Relaxed structures: P21/m Ta2Se3(10-1) on P21/c HfO2(10-1)

2 cells of Ta2Se3(10-1) on 2 of HfO2(10-1), with [010] along [101]; the film is strained by +4.3% and −1.9% in the plane and −0.9% along its normal. The learned potential PET-MAD placed the film on the substrate, for up to three pairs of terminations. DFT then relaxed up to 6 Å on each side of the interface, with the rest of the substrate held and the rest of the film rigid, and the same atoms of each slab alone.

The interface (40 Hf, 80 O, 24 Se and 16 Ta atoms), relaxed in r2SCAN+rVV10:
160
Lattice="0 6.7011 0 -10.3409 0 0 0 0 44.8" pbc="T T F"
O -5.58 5.865 6.992
O -0.41 5.865 6.992
Hf -5.343 0.942 7.928
Hf -0.172 0.942 7.928
O -6.394 2.889 7.899
O -1.224 2.889 7.899
O -9.11 2.549 8.112
O -3.94 2.549 8.112
Hf -10.25 4.399 8.307
Hf -5.08 4.399 8.307
O -9.373 6.367 8.95
O -4.202 6.367 8.95
O -6.844 0.722 9.158
O -1.673 0.722 9.158
Hf -7.598 2.687 9.598
Hf -2.427 2.687 9.598
O -6.49 4.677 9.802
O -1.319 4.677 9.802
O -9.009 4.205 10.139
O -3.838 4.205 10.139
Hf -7.963 6.146 10.352
Hf -2.792 6.146 10.352
O -8.628 1.393 10.879
O -3.457 1.393 10.879
O -6.049 2.514 11.072
O -0.878 2.514 11.072
Hf -5.387 4.398 11.716
Hf -0.217 4.398 11.716
O -6.411 6.389 11.868
O -1.241 6.389 11.868
O -9.086 5.922 12.137
O -3.916 5.922 12.137
Hf -10.132 1.22 12.244
Hf -4.962 1.22 12.244
O -9.493 3.136 12.908
O -4.323 3.136 12.908
O -6.908 4.235 13.071
O -1.737 4.235 13.071
Hf -7.542 6.173 13.705
Hf -2.371 6.173 13.705
O -6.504 1.446 13.845
O -1.334 1.446 13.845
O -9.007 0.967 14.108
O -3.837 0.967 14.108
Hf -7.97 2.941 14.248
Hf -2.799 2.941 14.248
O -8.604 4.879 14.882
O -3.433 4.879 14.882
O -6.018 5.977 15.045
O -0.848 5.977 15.045
Hf -5.385 1.214 15.68
Hf -0.214 1.214 15.68
O -6.422 3.188 15.82
O -1.252 3.188 15.82
O -9.089 2.709 16.082
O -3.919 2.709 16.082
Hf -10.127 4.683 16.223
Hf -4.956 4.683 16.223
O -9.493 6.621 16.857
O -4.323 6.621 16.857
O -6.908 1.018 17.02
O -1.737 1.018 17.02
Hf -7.542 2.956 17.654
Hf -2.371 2.956 17.654
O -6.504 4.93 17.794
O -1.334 4.93 17.794
O -9.007 4.452 18.057
O -3.837 4.452 18.057
Hf -7.97 6.426 18.197
Hf -2.799 6.426 18.197
O -8.604 1.662 18.831
O -3.433 1.662 18.831
O -6.018 2.761 18.994
O -0.848 2.761 18.994
Hf -5.385 4.698 19.628
Hf -0.214 4.698 19.628
O -6.422 6.673 19.769
O -1.252 6.673 19.769
O -9.089 6.194 20.031
O -3.919 6.194 20.031
Hf -10.127 1.467 20.172
Hf -4.956 1.467 20.172
O -9.493 3.404 20.806
O -4.323 3.404 20.806
O -6.908 4.503 20.969
O -1.737 4.503 20.969
Hf -7.551 6.416 21.629
Hf -2.389 6.439 21.625
O -6.495 1.691 21.743
O -1.325 1.724 21.759
O -9.014 1.227 22.002
O -3.817 1.268 22.021
Hf -7.972 3.206 22.124
Hf -2.794 3.256 22.157
O -8.656 5.118 22.747
O -3.463 5.125 22.772
O -6.016 6.244 22.991
O -0.96 6.293 23.064
Hf -5.351 1.494 23.541
Hf -0.232 1.484 23.607
O -6.381 3.42 23.673
O -1.286 3.404 23.767
O -9.062 2.93 23.964
O -3.893 3.029 24.151
Hf -10.17 4.937 24.192
Hf -4.995 4.993 24.273
O -9.398 0.18 24.649
O -4.126 0.2 24.658
O -6.699 1.246 24.972
O -1.505 1.407 25.282
Hf -7.606 3.218 25.464
Hf -2.493 3.304 25.628
O -6.509 5.124 25.619
O -1.407 5.139 25.666
O -8.947 4.698 25.78
Hf -7.922 6.649 25.965
Hf -2.774 0.003 26.067
O -3.826 4.835 26.255
O -8.409 1.811 26.591
O -3.517 1.872 26.836
Se -6.04 3.513 28.233
Se -6.04 0.213 28.388
Se -9.236 5.386 28.381
Se -2.009 0.133 28.8
Se -9.428 1.919 28.815
Se -1.927 3.594 28.75
Ta -3.946 1.925 28.912
Ta -4.032 5.118 28.971
Ta -7.343 5.062 30.016
Ta -7.286 2.147 30.06
Ta -9.978 3.867 30.303
Ta -10.034 0.005 30.387
Ta -3.063 0.223 31.127
Ta -3.017 3.559 31.105
Se -4.949 1.914 31.378
Se -4.957 5.215 31.38
Se -7.946 0.231 31.735
Se -8.08 3.596 31.943
Se -1.051 1.887 31.954
Se -1.114 5.254 32.05
Se -3.249 0.22 34.266
Se -3.249 3.57 34.266
Se -6.487 1.893 34.35
Se -6.487 5.244 34.35
Se -9.544 0.219 34.584
Se -9.544 3.57 34.584
Ta -1.174 1.893 34.873
Ta -1.174 5.244 34.873
Ta -4.546 1.895 35.989
Ta -4.546 5.245 35.989
Ta -7.135 0.217 36.146
Ta -7.135 3.567 36.146
Ta -0.164 0.223 36.903
Ta -0.164 3.574 36.903
Se -2.053 1.896 37.374
Se -2.053 5.247 37.374
Se -8.56 1.896 37.677
Se -8.56 5.246 37.677
Se -5.192 0.223 37.819
Se -5.192 3.574 37.819

The strained slab of P21/m Ta2Se3(10-1) alone (24 Se and 16 Ta atoms), relaxed in r2SCAN+rVV10:
40
Lattice="0 6.7011 0 -10.3409 0 0 0 0 23.04" pbc="T T F"
Se -9.251 5.167 6.666
Se -5.946 3.479 6.809
Se -5.978 0.147 6.891
Se -9.364 1.794 6.912
Se -2.16 0.109 7.322
Se -2.148 3.498 7.316
Ta -4.074 1.806 7.746
Ta -4.093 5.152 7.758
Ta -7.366 1.951 8.439
Ta -7.432 5.058 8.429
Ta -9.991 3.676 8.617
Ta -10.065 6.594 8.622
Ta -3.043 0.124 9.796
Ta -3.038 3.481 9.789
Se -5.007 1.812 10.068
Se -5.021 5.145 10.076
Se -8.06 0.15 10.156
Se -8.091 3.48 10.299
Se -0.983 1.79 10.384
Se -1.001 5.145 10.46
Se -3.197 0.123 12.737
Se -3.197 3.474 12.737
Se -6.435 1.797 12.822
Se -6.435 5.147 12.822
Se -9.493 0.123 13.056
Se -9.493 3.474 13.056
Ta -1.122 1.797 13.345
Ta -1.122 5.147 13.345
Ta -4.495 1.799 14.461
Ta -4.495 5.149 14.461
Ta -7.083 0.12 14.618
Ta -7.083 3.471 14.618
Ta -0.112 0.127 15.374
Ta -0.112 3.478 15.374
Se -2.001 1.8 15.846
Se -2.001 5.151 15.846
Se -8.509 1.799 16.149
Se -8.509 5.15 16.149
Se -5.141 0.127 16.291
Se -5.141 3.478 16.291
